Relaxed point defects in Li2CdSnS4 (Pmn21)

Each is one defect in a periodic cell, named by the atoms that it adds and removes. Nearby atoms may have rearranged, and its site needn't be the most stable one. Unless it was free, the lattice is the bulk crystal's, which may come from another functional.

One Cd vacancy (Cd7Li16S32Sn8), relaxed in r2SCAN:
63
Lattice="8.0007 6.9859 -6.5371 16.0013 0 -13.0742 -16.0013 -13.9719 0" pbc="T T T"
S 11.979 -1.229 -17.234
S 19.988 5.733 -17.17
S 10.012 -4.624 -17.146
S 17.961 2.366 -17.063
Li 9.941 -2.244 -16.376
Li 17.928 4.717 -16.441
Sn 8.052 -5.763 -16.313
Sn 16.004 1.178 -16.315
S 1.64 -8.384 -13.982
S 8.047 -5.698 -13.91
S 10.11 -2.388 -13.916
S 15.956 1.267 -13.91
S 4.171 -5.623 -13.805
S 12.017 1.1 -13.764
Cd 7.999 -1.074 -13.309
Sn 3.957 -7.868 -13.068
Li 13.983 2.417 -13.1
Li 1.975 -11.994 -12.959
Li 10.041 -4.676 -13.002
Li 6.149 -4.544 -13.025
Sn 11.992 -1.182 -13.045
S -1.838 -11.567 -10.655
S 3.987 -1.326 -10.656
S 7.961 -1.245 -10.735
S 1.919 -4.598 -10.618
S 6.089 -4.629 -10.612
S 9.992 2.326 -10.636
S 11.944 5.663 -10.648
S 0.01 -8.046 -10.526
Li -1.952 -9.214 -9.913
Sn 8.191 0.948 -9.871
Cd -3.882 -12.804 -9.835
Sn 0.013 -5.84 -9.779
Cd 3.984 -5.826 -9.772
Li 1.968 -2.321 -9.762
Li 9.945 4.657 -9.804
Li 5.984 -2.341 -9.725
S -5.977 -9.355 -7.35
S -2.106 -9.33 -7.445
S -0.021 -5.61 -7.362
S 5.907 -2.342 -7.357
S 8.61 0.404 -7.43
S 1.987 -2.352 -7.335
S -3.983 -5.906 -7.222
S 3.98 1.062 -7.205
Li 2.022 -4.652 -6.557
Cd -0.085 -1.12 -6.557
Li -5.888 -11.656 -6.495
Sn -4.012 -8.212 -6.518
Cd -8.032 -8.099 -6.487
Sn 4.01 -1.269 -6.532
Li -2.028 -4.66 -6.383
Li 5.777 2.361 -6.374
S -9.919 -11.577 -4.023
S -0.031 -1.102 -3.99
S -8.007 -8.063 -3.938
S -1.776 -4.73 -3.843
Cd -11.949 -12.923 -3.267
Li -1.996 -2.312 -3.255
Li -10.01 -9.276 -3.231
Cd -3.955 -5.946 -3.204
S -10.281 -9.306 -0.789
S -2.08 -2.386 -0.795
